Relaxed surfaces of CoGa3B4O12 (R-3)

Miller indices refer to the conventional cell with roughly a = 4.5 Å, c = 28.1 Å. A slab's termination, or an adsorbate's site, needn't be the most stable one. Unless it was free, the lattice is the bulk crystal's, which may come from another functional.

A (01-18) slab (12 B, 3 Co, 9 Ga and 36 O atoms), relaxed in r2SCAN:
60
Lattice="4.5427 0 0 0 14.0745 0 0 0 20.9367" pbc="T T F"
O 0.774 7.914 7.036
O 3.755 11.513 7.012
O 0.804 0.988 7.054
O 3.793 4.478 7.138
B 0.091 0.075 7.732
O 3.236 0.059 7.705
O 1.312 10.571 7.674
B 4.456 10.591 7.695
O 1.388 3.576 7.77
B 4.526 3.588 7.829
B 0.078 7.018 7.766
O 3.22 6.993 7.75
Co 2.336 5.278 7.926
Ga 2.174 8.766 7.919
Ga 2.347 12.32 7.912
Ga 2.227 1.766 7.973
O 3.809 9.649 8.532
O 3.88 2.637 8.649
O 0.732 6.143 8.644
O 0.732 13.202 8.569
O 2.931 4.992 9.647
O 1.569 8.531 9.731
O 2.974 12.064 9.709
O 1.561 1.497 9.77
B 2.251 4.057 10.398
O 0.914 11.144 10.449
B 2.292 0.633 10.539
O 3.66 0.632 10.474
Co 0 2.345 10.468
O 0.883 4.058 10.463
Ga 4.533 5.846 10.454
B 2.26 7.613 10.479
O 3.629 7.62 10.488
Ga 0 9.382 10.468
B 2.283 11.151 10.458
Ga 0.01 12.918 10.482
O 2.982 3.193 11.167
O 1.569 6.7 11.228
O 2.974 10.234 11.205
O 1.611 13.773 11.289
O 0.663 2.053 12.288
O 3.811 12.622 12.293
O 3.81 5.562 12.367
O 0.734 9.115 12.404
Ga 2.315 2.924 12.963
Ga 2.196 6.444 13.025
Ga 2.369 9.998 13.018
Co 2.207 13.486 13.01
B 0.017 1.102 13.107
O 3.155 1.113 13.166
O 1.307 4.631 13.231
B 4.451 4.615 13.204
B 0.086 8.173 13.242
B 4.465 11.746 13.171
O 1.322 11.771 13.187
O 3.231 8.194 13.263
O 0.749 0.212 13.799
O 3.738 3.702 13.883
O 0.788 7.252 13.924
O 3.769 10.851 13.9

A (01-18) slab with H added as an adsorbate (24 B, 6 Co, 18 Ga, 1 H and 72 O atoms, net moment 1 μB), relaxed in r2SCAN with the first 72 atoms held:
121
Lattice="9.0854 0 0 0 14.0745 0 0 0 20.9367" pbc="T T F"
O 0.804 0.988 5.804
O 5.347 0.988 5.804
O 0.774 7.914 5.786
O 5.317 7.914 5.786
O 3.755 11.513 5.762
O 8.298 11.513 5.762
O 3.793 4.478 5.888
O 8.336 4.478 5.888
O 1.312 10.571 6.424
B 4.456 10.591 6.445
O 5.855 10.571 6.424
B 8.999 10.591 6.445
B 0.091 0.075 6.482
O 3.236 0.059 6.455
B 4.634 0.075 6.482
O 7.778 0.059 6.455
O 1.388 3.576 6.52
O 5.931 3.576 6.52
B 0.078 7.018 6.516
O 3.22 6.993 6.5
B 4.621 7.018 6.516
O 7.763 6.993 6.5
B 4.526 3.588 6.579
B 9.068 3.588 6.579
Ga 2.227 1.766 6.723
Ga 6.77 1.766 6.723
Co 2.336 5.278 6.676
Co 6.879 5.278 6.676
Ga 2.174 8.766 6.669
Ga 6.717 8.766 6.669
Ga 2.347 12.32 6.662
Ga 6.89 12.32 6.662
O 3.809 9.649 7.282
O 8.351 9.649 7.282
O 0.732 13.202 7.319
O 5.275 13.202 7.319
O 3.88 2.637 7.399
O 8.423 2.637 7.399
O 0.732 6.143 7.394
O 5.275 6.143 7.394
O 2.931 4.992 8.397
O 7.474 4.992 8.397
O 1.561 1.497 8.52
O 6.103 1.497 8.52
O 1.569 8.531 8.481
O 6.111 8.531 8.481
O 2.974 12.064 8.459
O 7.517 12.064 8.459
B 2.251 4.057 9.148
B 6.794 4.057 9.148
O 3.66 0.632 9.224
O 8.203 0.632 9.224
Co 0 2.345 9.218
Co 4.543 2.345 9.218
O 0.883 4.058 9.213
O 5.426 4.058 9.213
Ga 4.533 5.846 9.204
Ga 9.075 5.846 9.204
B 2.26 7.613 9.229
O 3.629 7.62 9.238
B 6.803 7.613 9.229
O 8.171 7.62 9.238
Ga 0 9.382 9.218
Ga 4.543 9.382 9.218
O 0.914 11.144 9.199
O 5.457 11.144 9.199
B 2.283 11.151 9.208
B 6.825 11.151 9.208
Ga 0.01 12.918 9.232
Ga 4.553 12.918 9.232
B 2.292 0.633 9.289
B 6.835 0.633 9.289
O 2.988 3.204 9.928
O 7.525 3.197 9.925
O 1.571 6.699 9.979
O 6.1 6.715 9.987
O 7.514 10.228 9.957
O 2.98 10.251 9.992
O 1.614 13.74 9.969
O 6.153 13.748 9.988
O 0.709 2.055 11.074
O 5.24 2.067 11.083
O 3.805 5.602 11.142
O 8.354 5.569 11.117
O 0.681 9.046 11.104
O 3.851 12.594 11.11
O 8.427 12.577 11.101
O 5.25 9.163 11.186
Ga 2.354 2.898 11.722
Ga 6.884 2.895 11.72
Ga 2.256 9.95 11.726
Ga 2.152 6.374 11.771
Ga 6.705 6.42 11.779
Ga 6.946 9.963 11.759
Co 6.842 13.492 11.847
B 0.074 1.112 11.904
B 4.612 1.114 11.924
Co 2.26 13.492 11.863
O 3.211 1.142 11.983
O 7.768 1.134 11.973
O 1.297 4.623 11.988
B 4.448 4.645 11.978
B 8.983 4.617 11.956
O 5.844 4.66 11.997
B 0.057 8.122 11.977
O 7.749 8.144 12.026
B 4.607 8.21 12.007
O 1.367 11.636 12.007
O 5.915 11.703 12.035
B 9.046 11.668 11.954
B 4.57 11.821 11.964
O 3.208 8.295 12.088
O 0.796 0.212 12.61
O 5.336 0.221 12.61
O 3.729 3.745 12.659
O 8.265 3.726 12.651
O 0.795 7.247 12.682
O 5.298 7.282 12.681
O 8.339 10.762 12.672
O 3.758 10.983 12.801
H 4.258 10.519 13.481

A (01-18) slab with H added as an adsorbate (24 B, 6 Co, 18 Ga, 1 H and 72 O atoms, net moment 1 μB), relaxed in r2SCAN with the first 72 atoms held:
121
Lattice="9.0854 0 0 0 14.0745 0 0 0 20.9367" pbc="T T F"
O 0.804 0.988 5.804
O 5.347 0.988 5.804
O 0.774 7.914 5.786
O 5.317 7.914 5.786
O 3.755 11.513 5.762
O 8.298 11.513 5.762
O 3.793 4.478 5.888
O 8.336 4.478 5.888
O 1.312 10.571 6.424
B 4.456 10.591 6.445
O 5.855 10.571 6.424
B 8.999 10.591 6.445
B 0.091 0.075 6.482
O 3.236 0.059 6.455
B 4.634 0.075 6.482
O 7.778 0.059 6.455
O 1.388 3.576 6.52
O 5.931 3.576 6.52
B 0.078 7.018 6.516
O 3.22 6.993 6.5
B 4.621 7.018 6.516
O 7.763 6.993 6.5
B 4.526 3.588 6.579
B 9.068 3.588 6.579
Ga 2.227 1.766 6.723
Ga 6.77 1.766 6.723
Co 2.336 5.278 6.676
Co 6.879 5.278 6.676
Ga 2.174 8.766 6.669
Ga 6.717 8.766 6.669
Ga 2.347 12.32 6.662
Ga 6.89 12.32 6.662
O 3.809 9.649 7.282
O 8.351 9.649 7.282
O 0.732 13.202 7.319
O 5.275 13.202 7.319
O 3.88 2.637 7.399
O 8.423 2.637 7.399
O 0.732 6.143 7.394
O 5.275 6.143 7.394
O 2.931 4.992 8.397
O 7.474 4.992 8.397
O 1.561 1.497 8.52
O 6.103 1.497 8.52
O 1.569 8.531 8.481
O 6.111 8.531 8.481
O 2.974 12.064 8.459
O 7.517 12.064 8.459
B 2.251 4.057 9.148
B 6.794 4.057 9.148
O 3.66 0.632 9.224
O 8.203 0.632 9.224
Co 0 2.345 9.218
Co 4.543 2.345 9.218
O 0.883 4.058 9.213
O 5.426 4.058 9.213
Ga 4.533 5.846 9.204
Ga 9.075 5.846 9.204
B 2.26 7.613 9.229
O 3.629 7.62 9.238
B 6.803 7.613 9.229
O 8.171 7.62 9.238
Ga 0 9.382 9.218
Ga 4.543 9.382 9.218
O 0.914 11.144 9.199
O 5.457 11.144 9.199
B 2.283 11.151 9.208
B 6.825 11.151 9.208
Ga 0.01 12.918 9.232
Ga 4.553 12.918 9.232
B 2.292 0.633 9.289
B 6.835 0.633 9.289
O 2.99 3.215 9.936
O 7.528 3.207 9.928
O 1.562 6.688 9.964
O 6.115 6.707 9.995
O 2.971 10.227 9.971
O 7.52 10.23 9.965
O 1.606 13.749 9.979
O 6.15 13.751 9.973
O 0.685 2.065 11.064
O 5.239 2.076 11.07
O 8.392 5.545 11.135
O 3.866 12.579 11.069
O 8.373 12.591 11.122
O 3.807 5.644 11.158
O 0.795 9.088 11.154
O 5.303 9.07 11.152
Ga 2.364 2.849 11.728
Ga 6.858 2.89 11.708
Ga 2.069 6.167 11.698
Ga 6.782 6.426 11.78
Ga 6.921 10.013 11.78
Ga 2.308 10.168 11.773
B 4.616 1.146 11.933
B 0.032 1.157 11.945
O 7.72 1.165 11.938
B 4.5 11.707 11.945
Co 2.217 13.505 11.886
Co 6.789 13.474 11.857
O 3.237 1.191 12.02
O 1.263 4.516 12.018
B 8.948 4.554 11.975
B 4.458 4.667 11.982
O 5.847 4.682 11.977
B 0.163 8.142 11.981
O 7.857 8.131 12.014
O 5.89 11.675 12.015
B 8.991 11.689 11.991
B 4.769 8.207 12.084
O 1.288 11.705 12.051
O 3.337 8.295 12.27
O 5.331 0.25 12.64
O 0.756 0.342 12.705
O 8.207 3.715 12.688
O 3.718 3.787 12.654
O 0.933 7.241 12.67
O 3.772 10.827 12.682
O 8.309 10.767 12.705
O 5.437 7.292 12.772
H 3.092 8.038 13.17
